Crystal record: Ba2CrWNi2As4 (C222)

This crystal was derived from BaCrNiAs2 (I-4m2; itself a constructed crystal) by making a 1 + 1 superlattice of Cr and W (110) planes.

We optimised the atoms and lattice with plane-wave PBEsol in VASP, keeping the symmetry. We then ran r2SCAN (VASP) and TM (VASP) on the result. For comparison we relaxed it with the machine-learned potential SevenNet-0.

Computing times, on virtual CPUs of a shared AMD EPYC server
Method | k-points | One run
PBEsol (VASP) | 6×6×6 | not given
r2SCAN (VASP) | 6×6×6 | not given
TM (VASP) | 6×6×6 | not given
SevenNet-0 | n/a | under 1 s on 1 CPU
PBEsol+DMFT (w2dynamics) | 6×6×6 | 9.6 min on 16 CPUs
One run is the wall time to compute the 10-atom cell from scratch, at fixed geometry with those k-points, plus any analysis of its bands, orbitals and charges, which differs between methods. DMFT's k-points and times are for primitive cells, which can have fewer atoms, and one run covers its bands and all the iterations of its loop.

TM is Tao and Mo's meta-GGA, which comes from an expansion of the density matrix. The density of states is a broadened average over interpolated bands, and can be 20% or more from the value at the Fermi level itself. The spins were started parallel, and another order may lie lower.

The crystal is orthorhombic (C222). Its primitive cell in POSCAR format:
Ba2CrWNi2As4
1.0
0 0 -5.5919
2.1977 -5.1417 0
-7.1276 -0.0059 0
W Cr Ni As Ba
1 1 2 4 2
Direct
0.75 0 0.5
0.25 0.5 0.5
0.75 0.5 0.5
0.25 0 0.5
0.9986 0.6426 0.2853
0.5014 0.1427 0.2853
0.9986 0.3574 0.7147
0.5014 0.8572 0.7147
0.0025 0 0
0.4975 0.5 0

Property | Method and value
Formation energy (eV/atom) | PBEsol gives −0.565, SevenNet-0 gives −0.572
Spin moment per atom (μB) | PBEsol gives 0.34, r2SCAN gives 0.39, TM gives 0.36
Volume per atom (Å³) | PBEsol gives 20.50, SevenNet-0 gives 21.42
Bulk modulus (GPa) | SevenNet-0 gives 60
Density of states within 0.4 eV of E_F (states/eV per atom) | PBEsol gives 0.61, r2SCAN gives 0.42, TM gives 0.55

It has no band gap in PBEsol, and the states at the Fermi level are mainly Cr d and Ni d. r2SCAN-L in the program VASP has no result, as it failed a test of convergence. Dynamical mean-field theory (PBEsol+DMFT in w2dynamics; U = 4.5 eV and J = 0.7 eV on Cr d; U = 8.5 eV and J = 0.93 eV on Ni d; a static U of 2 eV on As p) describes the paramagnet at 600 K. Such results depend on U and J, and some true Mott insulators stay metals. The paramagnet is a bad metal, in which d electrons of Cr scatter too strongly to form quasiparticles, so it has no mass enhancement. It has unscreened d moments of up to 3.6 μB.

At 0 K, SevenNet-0 finds no imaginary vibration in a supercell of 80 atoms.